Relaxed point defects in Ti2CuAl5 (P4/mmm)

Each is one defect in a periodic cell, named by the atoms that it adds and removes. Nearby atoms may have rearranged, and its site needn't be the most stable one. Unless it was free, the lattice is the bulk crystal's, which may come from another functional.

One Cu vacancy (Al40Cu7Ti16), relaxed in r2SCAN:
63
Lattice="0 -7.8809 7.7044 -7.8809 0 7.7044 -15.7619 -15.7619 15.4087" pbc="T T T"
Ti -3.942 -3.942 3.855
Al -1.97 -1.97 3.852
Al -3.937 -5.911 5.877
Al -5.911 -3.937 5.877
Cu -5.911 -5.911 7.704
Al -5.911 -7.885 9.532
Al -1.97 -7.883 9.537
Al -7.885 -5.911 9.532
Al -3.937 -5.911 9.532
Al -5.911 -3.937 9.532
Al -7.883 -1.97 9.537
Ti -7.879 -11.823 11.559
Al -9.851 -9.851 11.557
Al -5.911 -9.851 11.557
Ti -11.823 -7.879 11.559
Ti -7.879 -7.879 11.554
Ti -3.942 -7.879 11.554
Al -9.851 -5.911 11.557
Al -5.911 -5.911 11.551
Ti -7.879 -3.942 11.554
Al -11.823 -13.792 13.575
Al -7.885 -13.792 13.581
Al -13.792 -11.823 13.575
Al -9.852 -11.819 13.576
Al -11.819 -9.852 13.576
Al -7.883 -9.851 13.576
Al -13.792 -7.885 13.581
Al -9.851 -7.883 13.576
Ti -15.758 -15.758 15.409
Ti -11.825 -15.758 15.409
Cu -9.872 -13.792 15.409
Ti -15.758 -11.825 15.409
Ti -11.825 -11.825 15.409
Ti -7.885 -11.817 15.409
Cu -13.792 -9.872 15.409
Cu -9.851 -9.851 15.409
Ti -11.817 -7.885 15.409
Al -13.792 -15.761 17.242
Al -9.852 -15.764 17.241
Al -15.761 -13.792 17.242
Al -11.823 -13.792 17.242
Al -13.792 -11.823 17.242
Al -9.852 -11.819 17.241
Al -15.764 -9.852 17.241
Al -11.819 -9.852 17.241
Al -13.792 -17.732 19.261
Ti -15.76 -15.76 19.264
Al -17.732 -13.792 19.261
Al -13.792 -13.792 19.266
Al -15.761 -21.673 21.28
Al -17.732 -19.7 21.281
Al -19.7 -17.732 21.281
Al -15.764 -17.733 21.281
Al -21.673 -15.761 21.28
Al -17.733 -15.764 21.281
Cu -17.711 -21.673 23.113
Ti -19.698 -19.698 23.113
Cu -21.673 -17.711 23.113
Cu -17.732 -17.732 23.113
Ti -15.766 -15.766 23.113
Al -17.732 -19.7 24.945
Al -19.7 -17.732 24.945
Ti -19.704 -19.704 26.963
